Relaxed structures from a DFT study of a free-standing (100) film of 6 cation layers cut from polar orthorhombic (Pca21) HfO2; polar axis c, 1×2 cell, bare, doped with 2 La for Hf and 1 O vacancy per 51 Å² cell

They can include metastable forms, forms that only their symmetry keeps from distorting, and reference structures, such as a clean host or a free molecule. Many lattices were held, and may come from another functional. Learned potentials proposed many of the starting structures, and made any amorphous part.

A film (22 Hf, 2 La and 47 O atoms), relaxed in r2SCAN+rVV10:
71
Lattice="5.0147 0 0 0 10.0762 0 0 0 29.4" pbc="T T F"
O 2.45 2.408 6.98
O 2.454 7.452 6.979
O 0.001 0.067 7.183
O 0.003 5.107 7.176
Hf 1.267 3.688 7.916
Hf 1.269 8.726 7.92
Hf 3.687 1.24 8.098
Hf 3.69 6.279 8.094
O 4.759 2.798 8.784
O 4.762 7.834 8.79
O 2.375 4.955 9.028
O 2.372 9.994 9.038
O 2.35 2.451 9.561
O 2.352 7.49 9.559
O 4.726 0.363 9.904
O 4.73 5.397 9.894
Hf 3.673 3.711 10.493
Hf 3.67 8.75 10.497
Hf 1.291 1.212 10.812
Hf 1.289 6.251 10.805
O 0.294 2.949 11.392
O 0.289 7.987 11.398
O 2.645 4.974 11.788
O 2.646 10.011 11.803
O 2.671 2.461 12.115
O 2.665 7.502 12.112
O 0.302 0.461 12.577
O 0.3 5.495 12.56
Hf 1.315 3.714 13.113
Hf 1.313 8.751 13.12
Hf 3.656 6.247 13.439
Hf 3.651 1.202 13.452
O 4.649 2.991 13.991
O 4.645 8.04 13.998
O 2.308 4.98 14.459
O 2.299 10.016 14.484
O 2.272 2.46 14.691
O 2.282 7.499 14.69
O 4.645 0.497 15.223
O 4.661 5.529 15.185
Hf 3.664 3.722 15.71
Hf 3.652 8.752 15.734
Hf 1.313 1.21 16.082
Hf 1.312 6.254 16.071
O 0.332 3.012 16.621
O 0.343 8.07 16.604
O 2.682 4.996 17.075
O 2.678 10.029 17.118
O 2.745 2.465 17.241
O 2.725 7.5 17.276
O 0.289 5.532 17.828
O 0.322 0.511 17.908
Hf 1.386 3.778 18.297
Hf 1.348 8.742 18.345
Hf 3.603 1.22 18.689
Hf 3.637 6.272 18.745
O 4.796 7.978 19.328
O 4.965 2.812 19.427
O 2.17 0.029 19.724
O 2.469 2.629 19.698
O 2.171 5.095 19.685
O 2.369 7.592 19.808
Hf 1.062 1.514 20.633
O 4.424 5.728 20.655
O 4.261 0.736 20.764
Hf 1.172 6.491 21.042
La 3.669 8.736 21.417
La 3.312 3.849 21.624
O 0.782 8.212 21.998
O 1.507 2.413 22.242
O 2.106 5.518 22.421

A film (22 Hf, 2 La and 47 O atoms), relaxed in r2SCAN+rVV10:
71
Lattice="5.0147 0 0 0 10.0762 0 0 0 29.6" pbc="T T F"
O 2.497 2.289 7.037
O 2.46 7.264 6.998
O 0.012 4.934 7.224
O 0.039 10.004 7.177
Hf 1.283 8.568 7.917
Hf 1.287 3.541 7.973
Hf 3.737 1.09 8.119
Hf 3.702 6.124 8.128
O 4.773 7.683 8.804
O 4.817 2.628 8.892
O 2.442 9.818 8.963
O 2.399 4.8 9.076
O 2.39 2.296 9.635
O 2.352 7.336 9.591
O 4.777 0.185 9.902
O 4.752 5.245 9.944
Hf 3.664 8.62 10.503
Hf 3.675 3.59 10.558
Hf 1.248 1.12 10.853
Hf 1.286 6.131 10.859
O 0.266 7.836 11.445
O 0.252 2.814 11.531
O 2.584 9.887 11.71
O 2.636 4.856 11.837
O 2.652 2.357 12.23
O 2.672 7.386 12.163
O 0.255 0.313 12.598
O 0.286 5.363 12.637
Hf 1.317 8.653 13.129
Hf 1.332 3.63 13.216
Hf 3.71 1.159 13.52
Hf 3.666 6.159 13.511
O 4.68 7.909 14.098
O 4.736 2.87 14.2
O 2.404 9.918 14.342
O 2.335 4.89 14.514
O 2.241 7.421 14.743
O 2.332 2.382 14.866
O 4.717 0.384 15.302
O 4.666 5.424 15.291
Hf 3.592 8.737 15.728
Hf 3.668 3.657 15.879
Hf 1.27 6.218 16.147
Hf 1.229 1.286 16.234
O 0.354 3.052 16.886
O 0.056 7.85 16.904
O 2.478 9.976 16.948
O 2.684 5.015 17.076
O 2.546 7.573 17.25
O 2.81 2.457 17.545
O 0.259 0.56 18.057
O 0.396 5.485 18.057
Hf 1.519 3.79 18.521
Hf 3.791 6.59 18.478
Hf 1.446 8.953 18.464
Hf 3.871 1.47 19.228
O 2.609 5.237 19.554
O 0.058 7.858 19.572
O 2.547 0.067 19.714
O 2.533 7.657 19.742
O 4.958 3.292 19.842
O 2.466 2.755 20.15
O 4.787 0.713 20.919
Hf 1.287 6.491 20.967
Hf 3.582 4.283 21.205
O 4.339 6.153 21.354
La 3.746 8.744 21.387
O 1.733 4.719 21.942
La 1.071 2.256 21.965
O 1.584 7.956 22.18
O 4.072 2.995 22.602

A film (22 Hf, 2 La and 47 O atoms), relaxed in r2SCAN+rVV10:
71
Lattice="5.0147 0 0 0 10.0762 0 0 0 29.6" pbc="T T F"
O 2.468 2.311 7.037
O 2.434 7.293 7.004
O 5.001 4.961 7.225
O 0.01 10.027 7.184
Hf 1.258 8.595 7.925
Hf 1.261 3.567 7.973
Hf 3.708 1.115 8.124
Hf 3.676 6.15 8.131
O 4.748 7.707 8.809
O 4.787 2.655 8.887
O 2.411 9.847 8.978
O 2.373 4.825 9.078
O 2.363 2.321 9.635
O 2.329 7.362 9.595
O 4.751 0.211 9.908
O 4.727 5.27 9.945
Hf 3.643 8.642 10.51
Hf 3.653 3.611 10.559
Hf 1.232 1.137 10.856
Hf 1.264 6.152 10.861
O 0.246 7.859 11.448
O 0.235 2.836 11.525
O 2.57 9.91 11.725
O 2.615 4.877 11.838
O 2.634 2.377 12.229
O 2.651 7.406 12.167
O 0.237 0.335 12.602
O 0.264 5.383 12.636
Hf 1.296 8.672 13.135
Hf 1.312 3.649 13.215
Hf 3.685 1.174 13.521
Hf 3.644 6.177 13.512
O 4.658 7.929 14.1
O 4.714 2.887 14.193
O 2.374 9.94 14.357
O 2.315 4.909 14.513
O 2.222 7.44 14.746
O 2.313 2.402 14.863
O 4.695 0.402 15.304
O 4.649 5.441 15.288
Hf 3.573 8.753 15.733
Hf 3.653 3.672 15.877
Hf 1.253 6.233 16.148
Hf 1.216 1.296 16.23
O 0.341 3.065 16.88
O 0.035 7.865 16.907
O 2.467 9.994 16.958
O 2.669 5.031 17.074
O 2.525 7.588 17.254
O 2.797 2.472 17.542
O 0.245 0.575 18.056
O 0.379 5.498 18.053
Hf 1.505 3.806 18.516
Hf 3.779 6.609 18.478
Hf 1.434 8.972 18.471
Hf 3.858 1.486 19.227
O 2.594 5.254 19.552
O 0.049 7.871 19.575
O 2.532 0.085 19.722
O 2.525 7.674 19.747
O 4.944 3.306 19.838
O 2.452 2.772 20.146
O 4.776 0.728 20.917
Hf 1.276 6.508 20.97
Hf 3.571 4.299 21.201
O 4.328 6.168 21.356
La 3.736 8.761 21.392
O 1.721 4.732 21.939
La 1.061 2.273 21.961
O 1.574 7.971 22.185
O 4.059 3.01 22.596

A film (22 Hf, 2 La and 47 O atoms), relaxed in r2SCAN+rVV10:
71
Lattice="5.0147 0 0 0 10.0762 0 0 0 29.6" pbc="T T F"
O 2.647 1.621 6.984
O 2.651 6.667 6.99
O 0.177 4.349 7.23
O 0.173 9.381 7.236
Hf 1.394 2.858 7.893
Hf 1.395 7.897 7.902
Hf 3.862 0.489 8.142
Hf 3.866 5.529 8.142
O 2.638 4.078 8.741
O 2.631 9.12 8.756
O 4.953 2.037 9.058
O 4.956 7.076 9.073
O 2.424 1.67 9.596
O 2.428 6.708 9.603
O 4.751 4.706 9.985
O 4.751 9.744 9.993
Hf 3.55 3.134 10.502
Hf 3.549 8.173 10.512
Hf 1.039 0.88 10.895
Hf 1.032 5.923 10.895
O 2.253 4.374 11.38
O 2.262 9.416 11.4
O 5 2.444 11.831
O 4.994 7.489 11.851
O 2.523 1.997 12.206
O 2.516 7.036 12.217
O 0.233 0.075 12.716
O 0.22 5.11 12.697
Hf 1.432 3.521 13.153
Hf 1.441 8.562 13.176
Hf 3.931 1.309 13.583
Hf 3.943 6.361 13.583
O 2.733 4.781 14.025
O 2.734 9.81 14.055
O 4.992 2.867 14.527
O 5.003 7.92 14.562
O 2.442 2.401 14.827
O 2.455 7.437 14.861
O 4.717 0.511 15.42
O 4.751 5.544 15.375
Hf 3.54 3.949 15.788
Hf 3.538 8.971 15.845
Hf 1.048 1.729 16.251
Hf 1.022 6.802 16.273
O 2.24 0.153 16.714
O 2.244 5.221 16.692
O 4.999 3.302 17.181
O 5.004 8.37 17.254
O 2.55 2.828 17.41
O 2.546 7.854 17.51
O 0.175 5.967 18.057
O 0.316 0.985 18.165
Hf 1.407 4.378 18.412
Hf 1.479 9.396 18.532
Hf 3.9 2.192 18.864
Hf 3.965 7.294 18.992
O 2.723 0.658 19.392
O 2.593 5.757 19.423
O 0 3.685 19.841
O 2.453 3.297 19.883
O 5.012 8.875 19.891
O 2.501 8.319 20.119
Hf 3.568 4.757 20.848
O 4.7 6.391 20.825
O 4.205 1.669 21.246
Hf 3.592 9.822 21.18
La 1.417 2.293 21.7
La 1.118 7.778 22.012
O 1.81 0.067 22.075
O 2.453 4.358 22.384
O 4.203 8.613 22.616

A film (22 Hf, 2 La and 47 O atoms), relaxed in r2SCAN+rVV10:
71
Lattice="5.0147 0 0 0 10.0762 0 0 0 29.7" pbc="T T F"
O 2.577 2.372 7.012
O 2.595 7.438 7.07
O 0.121 0.014 7.213
O 0.136 5.083 7.226
Hf 1.399 3.656 7.955
Hf 1.389 8.706 7.99
Hf 3.818 1.207 8.127
Hf 3.835 6.249 8.162
O 4.895 2.754 8.831
O 4.918 7.787 8.904
O 2.528 4.92 9.042
O 2.511 9.97 9.074
O 2.469 2.431 9.591
O 2.49 7.465 9.669
O 4.876 0.3 9.913
O 4.884 5.349 9.951
Hf 3.773 3.696 10.539
Hf 3.814 8.731 10.571
Hf 1.403 1.196 10.836
Hf 1.391 6.246 10.896
O 0.358 2.884 11.471
O 0.379 7.938 11.569
O 2.733 4.956 11.804
O 2.758 10.002 11.815
O 2.75 2.45 12.143
O 2.812 7.497 12.251
O 0.391 0.399 12.564
O 0.379 5.433 12.628
Hf 1.402 3.687 13.173
Hf 1.482 8.788 13.205
Hf 3.792 1.246 13.472
Hf 3.82 6.238 13.561
O 4.734 2.986 14.108
O 2.38 5.054 14.432
O 0.146 7.737 14.376
O 2.449 0.001 14.487
O 2.348 2.497 14.728
O 2.684 7.619 14.794
O 4.832 0.288 15.067
O 4.69 5.413 15.416
Hf 3.629 3.738 15.911
Hf 1.35 6.497 15.852
Hf 1.393 1.144 16.027
Hf 3.869 8.848 16.049
O 0.104 2.564 16.691
O 2.144 5.044 17.009
O 0.075 7.539 17.118
O 2.612 10.026 17.138
O 2.512 2.517 17.237
O 2.511 7.607 17.332
O 0.143 10.054 17.562
O 4.323 4.189 18.221
Hf 1.204 3.711 18.277
Hf 1.34 8.765 18.522
La 3.849 1.458 18.764
La 3.695 6.265 18.802
O 0.987 2.213 19.571
O 2.221 0.03 19.803
O 1.984 4.793 19.864
O 4.847 8.19 19.884
O 2.251 7.557 20.261
O 4.475 5.458 21.096
O 4.339 0.759 21.214
Hf 1.267 1.136 21.329
Hf 3.411 9.004 21.326
Hf 2.772 4.525 21.647
Hf 0.699 6.989 21.591
O 2.198 2.703 22.11
O 1.773 9.528 22.289
O 4.395 7.935 22.621
O 1.854 5.827 22.688

A film (22 Hf, 2 La and 47 O atoms), relaxed in r2SCAN+rVV10:
71
Lattice="5.0147 0 0 0 10.0762 0 0 0 29.5" pbc="T T F"
O 2.531 2.346 6.998
O 2.569 7.439 7.066
O 0.08 -0.001 7.216
O 0.105 5.08 7.21
Hf 1.359 3.64 7.936
Hf 1.355 8.697 7.989
Hf 3.775 1.195 8.122
Hf 3.806 6.24 8.151
O 4.843 2.751 8.812
O 4.892 7.774 8.914
O 2.5 4.902 9.004
O 2.469 9.958 9.083
O 2.416 2.419 9.577
O 2.463 7.451 9.668
O 4.83 0.299 9.916
O 4.846 5.337 9.939
Hf 3.721 3.69 10.52
Hf 3.778 8.726 10.572
Hf 1.361 1.191 10.839
Hf 1.338 6.253 10.886
O 0.309 2.88 11.457
O 0.347 7.948 11.572
O 2.661 4.944 11.766
O 2.723 9.999 11.825
O 2.704 2.448 12.127
O 2.78 7.49 12.257
O 0.348 0.398 12.575
O 0.323 5.44 12.621
Hf 1.351 3.696 13.142
Hf 1.458 8.794 13.211
Hf 3.737 1.239 13.469
Hf 3.796 6.264 13.581
O 4.662 3.006 14.083
O 2.348 5.066 14.405
O 0.126 7.746 14.374
O 2.386 0.015 14.511
O 2.265 2.503 14.693
O 2.665 7.639 14.807
O 4.766 0.359 15.096
O 4.658 5.415 15.469
Hf 3.546 3.721 15.826
Hf 1.324 6.534 15.874
Hf 1.341 1.177 16.079
Hf 3.835 8.882 16.071
O 0.078 2.706 16.731
O 2.171 5.053 16.99
O 0.062 7.597 17.091
O 2.644 0.013 17.16
O 2.468 2.555 17.227
O 2.487 7.644 17.343
O 0.196 0.068 17.585
Hf 1.197 3.812 18.324
Hf 1.37 8.821 18.589
O 4.258 3.987 18.697
La 3.835 1.528 18.787
La 3.693 6.265 18.789
O 1.606 5.3 19.705
O 2.205 0.15 19.833
O 4.85 8.163 19.768
O 1.743 2.696 19.9
O 2.305 7.717 20.312
O 4.534 0.819 21.08
O 4.235 5.417 21.062
Hf 2.586 4.316 21.349
Hf 3.552 9.057 21.337
Hf 0.712 6.776 21.392
Hf 1.441 1.226 21.492
O 2.273 2.722 22.447
O 1.763 5.594 22.502
O 4.673 7.977 22.484
O 2.134 9.782 22.466

A film (22 Hf, 2 La and 47 O atoms), relaxed in r2SCAN+rVV10:
71
Lattice="5.0147 0 0 0 10.0762 0 0 0 29.6" pbc="T T F"
O 2.43 2.489 6.976
O 2.426 7.517 6.982
O 4.993 0.142 7.168
O 4.991 5.178 7.181
Hf 1.243 3.763 7.918
Hf 1.241 8.802 7.91
Hf 3.666 1.316 8.088
Hf 3.664 6.353 8.099
O 4.739 2.869 8.793
O 4.739 7.909 8.784
O 2.352 5.028 9.033
O 2.355 10.066 9.014
O 2.324 2.526 9.559
O 2.332 7.561 9.572
O 4.708 0.431 9.888
O 4.706 5.473 9.906
Hf 3.64 3.791 10.498
Hf 3.65 8.828 10.494
Hf 1.258 1.294 10.803
Hf 1.263 6.33 10.819
O 0.25 3.018 11.413
O 0.269 8.066 11.394
O 2.607 0.012 11.768
O 2.611 5.048 11.801
O 2.634 2.541 12.113
O 2.643 7.571 12.149
O 0.261 0.529 12.567
O 0.262 5.571 12.579
Hf 1.278 3.795 13.126
Hf 1.292 8.841 13.114
Hf 3.636 1.309 13.446
Hf 3.639 6.315 13.477
O 4.612 3.085 14.033
O 4.65 8.092 13.999
O 2.296 0.033 14.427
O 2.264 5.075 14.481
O 2.215 2.552 14.673
O 2.275 7.592 14.757
O 4.624 0.569 15.235
O 4.64 5.609 15.265
Hf 3.638 8.858 15.708
Hf 3.573 3.785 15.771
Hf 1.302 1.324 16.09
Hf 1.296 6.355 16.097
O 0.276 8.184 16.64
O 0.122 2.993 16.758
O 2.614 10.021 17.026
O 2.681 5.146 17.108
O 2.588 2.573 17.196
O 2.637 7.592 17.482
O 0.586 0.663 18.024
O 0.41 5.84 17.951
Hf 1.241 8.85 18.38
La 1.234 3.844 18.679
Hf 3.669 6.302 18.692
La 3.601 1.257 18.777
O 4.717 7.975 19.388
O 3.503 4.359 19.493
O 2.315 9.721 19.909
O 2.549 7.009 20.424
O 4.829 0.177 20.728
O 2.503 2.337 20.731
O 0.456 4.907 20.912
Hf 3.75 8.664 21.215
Hf 3.835 3.755 21.492
Hf 1.403 0.9 21.6
Hf 1.426 6.241 21.862
O 0.098 2.404 22.177
O 5.006 7.536 22.298
O 2.498 9.597 22.505
O 2.801 4.988 22.624

A film (22 Hf, 2 La and 47 O atoms), relaxed in r2SCAN+rVV10:
71
Lattice="5.0147 0 0 0 10.0762 0 0 0 29.9" pbc="T T F"
O 2.722 1.62 7.021
O 2.748 6.699 7.028
O 0.272 4.364 7.233
O 0.249 9.378 7.268
Hf 1.48 2.876 7.919
Hf 1.488 7.917 7.947
Hf 3.947 0.496 8.174
Hf 3.966 5.539 8.159
O 2.737 4.092 8.76
O 2.701 9.151 8.832
O 0.02 2.04 9.057
O 0.043 7.078 9.111
O 2.511 1.69 9.637
O 2.536 6.726 9.638
O 4.876 4.693 9.973
O 4.861 9.744 10.026
Hf 3.663 3.141 10.523
Hf 3.642 8.187 10.562
Hf 1.151 0.87 10.935
Hf 1.126 5.929 10.904
O 2.372 4.396 11.401
O 2.4 9.447 11.51
O 0.104 2.428 11.817
O 0.081 7.489 11.877
O 2.6 7.046 12.248
O 2.64 2.008 12.253
O 0.273 5.085 12.664
O 0.293 0.05 12.762
Hf 1.531 3.544 13.158
Hf 1.515 8.549 13.238
Hf 4.012 1.278 13.631
Hf 4.025 6.34 13.6
O 2.78 4.807 14.09
O 2.697 9.889 14.225
O 0.121 2.783 14.489
O 0.027 7.908 14.58
O 2.607 2.445 14.838
O 2.516 7.445 14.877
O 4.902 5.451 15.309
O 4.796 0.473 15.604
Hf 3.636 3.972 15.879
Hf 3.524 8.962 15.958
Hf 1.262 1.728 16.154
Hf 1.09 6.738 16.271
O 2.391 5.262 16.798
O 2.398 0.244 17.003
O 0.046 3.046 17.115
O 4.93 8.181 17.253
O 2.516 2.925 17.392
O 2.464 7.775 17.511
O 0.159 5.766 17.968
Hf 1.351 4.197 18.55
Hf 3.8 6.923 18.807
La 3.725 1.678 18.88
La 1.247 9.183 19.025
O 1.192 1.292 19.212
O 2.504 5.621 19.51
O 3.83 8.859 19.7
O 4.865 3.591 19.763
O 2.378 3.229 20.343
O 4.735 6.299 20.684
O 4.428 0.927 21.08
Hf 3.583 4.612 21.223
O 1.832 8.26 21.19
Hf 0.909 2.192 21.347
Hf 3.417 9.46 21.761
Hf 0.854 6.926 22.149
O 2.037 0.788 22.207
O 4.87 3.601 22.348
O 2.317 5.607 22.437
O 4.517 8.247 22.879

A film (22 Hf, 2 La and 47 O atoms), relaxed in r2SCAN+rVV10:
71
Lattice="5.0147 0 0 0 10.0762 0 0 0 29.8" pbc="T T F"
O 2.479 2.193 7.013
O 2.643 7.249 7.099
O 0.067 9.939 7.203
O 0.183 5.013 7.305
Hf 1.346 8.532 7.88
Hf 1.335 3.479 7.995
Hf 3.768 1.1 8.103
Hf 3.843 6.096 8.251
O 4.729 2.703 8.834
O 2.551 9.726 8.846
O 2.601 4.67 8.92
O 5.008 7.634 9.037
O 2.296 2.193 9.681
O 2.513 7.274 9.753
O 4.805 0.309 9.976
O 4.828 5.196 10.146
Hf 3.688 8.8 10.46
Hf 3.596 3.549 10.562
Hf 1.182 6.396 10.92
Hf 1.198 1.2 11.153
O 0.159 2.857 11.594
O 2.478 4.889 11.629
O 4.721 7.683 11.706
O 2.268 9.468 11.733
O 2.668 2.138 12.338
O 0.194 0.457 12.877
O 1.573 6.835 12.929
La 1.408 3.811 13.539
Hf 1.282 8.826 13.561
La 3.776 6.382 13.722
Hf 3.743 1.383 13.949
O 4.346 3.313 14.281
O 4.62 8.374 14.45
O 2.379 0.051 14.682
O 2.336 5.133 15.166
O 2.366 2.485 15.343
O 2.298 7.724 15.274
O 4.716 0.69 15.66
O 4.815 5.571 15.663
Hf 3.67 8.952 16.224
Hf 3.641 3.924 16.272
Hf 1.389 6.38 16.597
Hf 1.284 1.397 16.675
O 0.296 3.145 17.148
O 0.277 8.163 17.116
O 2.639 0.104 17.517
O 2.734 5.14 17.671
O 2.61 2.613 18.018
O 2.658 7.653 17.953
O 0.243 0.555 18.33
O 0.33 5.647 18.337
Hf 1.276 8.908 18.879
Hf 1.285 3.927 18.956
Hf 3.689 6.381 19.248
Hf 3.666 1.354 19.271
O 4.756 8.063 19.84
O 4.768 3.002 19.86
O 2.342 0.059 20.136
O 2.394 5.096 20.208
O 2.407 7.593 20.718
O 2.427 2.556 20.776
O 4.813 5.436 20.942
O 4.752 0.43 20.964
Hf 3.707 8.926 21.637
Hf 3.722 3.901 21.675
Hf 1.274 1.3 21.835
Hf 1.299 6.343 21.839
O 0.038 2.729 22.592
O 0.017 7.754 22.559
O 2.452 0.001 22.749
O 2.497 5.081 22.787

A film (22 Hf, 2 La and 47 O atoms), relaxed in r2SCAN+rVV10:
71
Lattice="5.0147 0 0 0 10.0762 0 0 0 29.6" pbc="T T F"
O 2.487 2.389 7.007
O 2.499 7.48 7.042
O 0.043 0.076 7.244
O 0.054 5.134 7.222
Hf 1.308 3.686 7.932
Hf 1.3 8.736 7.986
Hf 3.723 1.254 8.147
Hf 3.732 6.293 8.143
O 4.788 2.821 8.817
O 4.793 7.856 8.875
O 2.45 4.932 9.001
O 2.418 9.995 9.095
O 2.378 2.458 9.596
O 2.372 7.482 9.636
O 4.766 0.384 9.97
O 4.762 5.432 9.962
Hf 3.682 3.751 10.521
Hf 3.689 8.777 10.55
Hf 1.318 1.251 10.865
Hf 1.26 6.322 10.909
O 0.323 2.994 11.419
O 0.308 8.062 11.502
O 2.602 5.012 11.772
O 2.693 10.061 11.857
O 2.741 2.503 12.153
O 2.686 7.558 12.192
O 0.378 0.565 12.681
O 0.259 5.547 12.719
Hf 1.353 3.716 13.143
Hf 1.386 8.859 13.193
Hf 3.711 1.312 13.529
Hf 3.624 6.342 13.545
O 4.722 3.038 14.085
O 4.724 8.167 14.087
O 2.287 5.004 14.389
O 2.424 0.014 14.579
O 2.27 2.422 14.744
O 2.299 7.69 14.76
O 4.742 0.581 15.4
O 4.176 6.058 15.569
Hf 3.751 8.812 15.77
La 3.719 3.786 16.033
Hf 1.441 1.214 16.2
La 1.292 6.245 16.229
O 0.785 3.13 16.786
O 0.257 8.258 16.987
O 2.737 9.964 17.242
O 2.795 2.409 17.846
O 2.68 7.377 17.921
O 0.445 0.639 18.124
O 0.067 5.152 18.139
Hf 1.374 8.858 18.566
Hf 1.22 3.512 18.771
Hf 3.74 1.104 19.032
Hf 3.869 6.341 19.214
O 2.535 4.833 19.521
O 4.763 2.719 19.839
O 0.317 7.642 19.833
O 2.617 9.754 19.913
O 2.311 2.371 20.509
O 4.904 0.192 20.77
O 4.795 5.273 20.852
O 2.804 7.312 20.868
Hf 3.576 3.798 21.404
Hf 1.138 6.485 21.625
Hf 3.643 8.966 21.649
Hf 1.085 1.387 21.736
O 2.239 4.932 22.34
O 4.772 2.627 22.523
O 2.381 0.117 22.593
O 0.05 7.838 22.572

A film (22 Hf, 2 La and 47 O atoms), relaxed in r2SCAN+rVV10:
71
Lattice="5.0147 0 0 0 10.0762 0 0 0 29.7" pbc="T T F"
O 2.299 7.253 7.001
O 2.459 2.409 7.127
O 4.975 0.022 7.191
O 4.875 4.92 7.293
Hf 1.151 8.602 7.91
Hf 1.187 3.596 8.056
Hf 3.671 1.148 8.174
Hf 3.565 6.17 8.158
O 4.609 7.742 8.805
O 2.396 9.839 8.851
O 4.821 2.611 9.088
O 2.251 4.871 9.167
O 2.141 7.437 9.566
O 2.365 2.333 9.731
O 4.712 0.179 9.958
O 4.595 5.317 9.966
Hf 3.425 8.732 10.517
Hf 3.59 3.676 10.633
Hf 1.036 1.317 10.913
Hf 1.134 6.243 10.862
O 0.253 3.131 11.635
O 4.828 7.693 11.575
O 2.355 10.048 11.635
O 2.604 5 11.892
O 2.35 7.478 12.08
O 2.604 2.53 12.396
O 0.013 0.705 12.643
O 0.328 5.546 12.734
Hf 3.657 6.438 13.219
Hf 1.358 3.891 13.305
La 1.148 8.928 13.448
Hf 3.7 1.537 13.815
O 3.828 8.196 14.098
O 4.689 3.296 14.279
O 2.302 5.453 14.611
O 2.379 0.395 14.858
O 2.311 2.904 15.14
O 4.838 0.791 15.403
O 4.653 5.836 15.396
O 1.185 8.182 15.875
Hf 3.787 4.092 15.97
La 3.8 8.9 16.23
Hf 1.349 6.299 16.293
Hf 1.4 1.446 16.392
O 0.215 3.135 16.997
O 2.685 5.111 17.389
O 2.536 0.185 17.609
O 0.143 0.31 18.019
O 2.555 2.615 17.959
O 0.233 5.639 17.954
O 2.444 7.548 18.033
Hf 1.216 3.981 18.702
Hf 3.708 1.329 19.017
Hf 1.391 9.07 18.974
Hf 3.665 6.282 19.066
O 4.863 7.88 19.506
O 5.007 2.751 19.696
O 2.557 4.851 20.006
O 2.798 9.933 20.117
O 0.061 5.176 20.599
O 2.678 7.34 20.747
O 2.75 2.27 20.778
O 0.332 10.073 20.755
Hf 4.043 3.634 21.492
Hf 4.042 8.677 21.499
Hf 1.559 6 21.676
Hf 1.641 1.028 21.822
O 0.328 2.456 22.448
O 0.293 7.413 22.374
O 2.806 4.778 22.611
O 2.899 9.837 22.699

A film (22 Hf, 2 La and 47 O atoms), relaxed in r2SCAN+rVV10:
71
Lattice="5.0147 0 0 0 10.0762 0 0 0 29.6" pbc="T T F"
O 4.905 5.573 6.984
O 4.78 0.267 7.127
O 2.236 2.674 7.181
O 2.329 7.834 7.334
Hf 1.055 4.211 7.856
Hf 3.552 1.539 8.144
Hf 1.027 9.182 8.1
Hf 3.66 6.617 8.185
O 4.799 2.982 8.729
O 2.622 5.019 8.795
O 2.47 0.038 9.112
O 4.943 7.92 9.193
O 0.084 5.366 9.558
O 4.949 0.369 9.728
O 2.596 2.434 9.937
O 2.583 7.465 10.061
Hf 3.801 4.014 10.426
Hf 3.713 9.114 10.682
Hf 1.26 1.332 10.938
Hf 1.064 6.522 10.924
O 0.049 2.828 11.468
O 2.311 4.91 11.553
O 2.133 9.744 11.766
O 4.572 7.679 11.895
O 4.803 5.144 12.055
O 4.603 0.29 12.364
O 2.195 2.227 12.685
O 1.779 6.95 12.921
Hf 1.077 3.924 13.094
Hf 3.62 6.226 13.269
La 0.934 8.942 13.619
Hf 3.569 1.314 13.812
O 4.865 2.763 14.191
O 2.576 4.769 14.298
O 5.009 5.223 14.633
O 3.749 7.627 14.799
O 2.486 10.03 14.967
O 4.92 0.408 15.301
O 2.629 2.415 15.411
Hf 3.925 3.865 15.79
La 1.545 6.313 15.978
Hf 3.875 9.027 16.331
Hf 1.403 1.252 16.506
O 0.701 8.303 16.68
O 0.281 2.945 16.917
O 2.883 4.885 17.236
O 2.692 0.032 17.545
O 2.922 7.573 17.703
O 0.338 5.504 17.825
O 0.169 0.266 18.048
O 2.429 2.348 18.134
Hf 1.218 3.845 18.659
Hf 1.416 8.731 18.676
Hf 3.781 6.139 18.916
Hf 3.694 1.163 19.174
O 4.912 7.786 19.537
O 4.899 2.743 19.664
O 2.543 4.808 19.87
O 2.396 9.888 20.042
O 2.551 7.334 20.405
O 0.009 5.139 20.484
O 4.873 0.157 20.805
O 2.696 2.195 20.873
Hf 3.835 8.636 21.414
Hf 3.944 3.638 21.455
Hf 1.453 6.071 21.498
Hf 1.426 0.966 21.744
O 0.151 7.418 22.264
O 0.246 2.504 22.419
O 2.715 4.912 22.47
O 2.589 9.678 22.616
